Relaxed crystal structures

K2CoSe2 (Immm), relaxed in PBEsol:
{"group": "Immm", "cell": {"a": 3.574, "b": 7.306, "c": 9.619}, "sites": [["Co", "2a", 0, 0, 0], ["Se", "4h", 0, 0.2932, 0.5], ["K", "4j", 0.5, 0, 0.308]]}
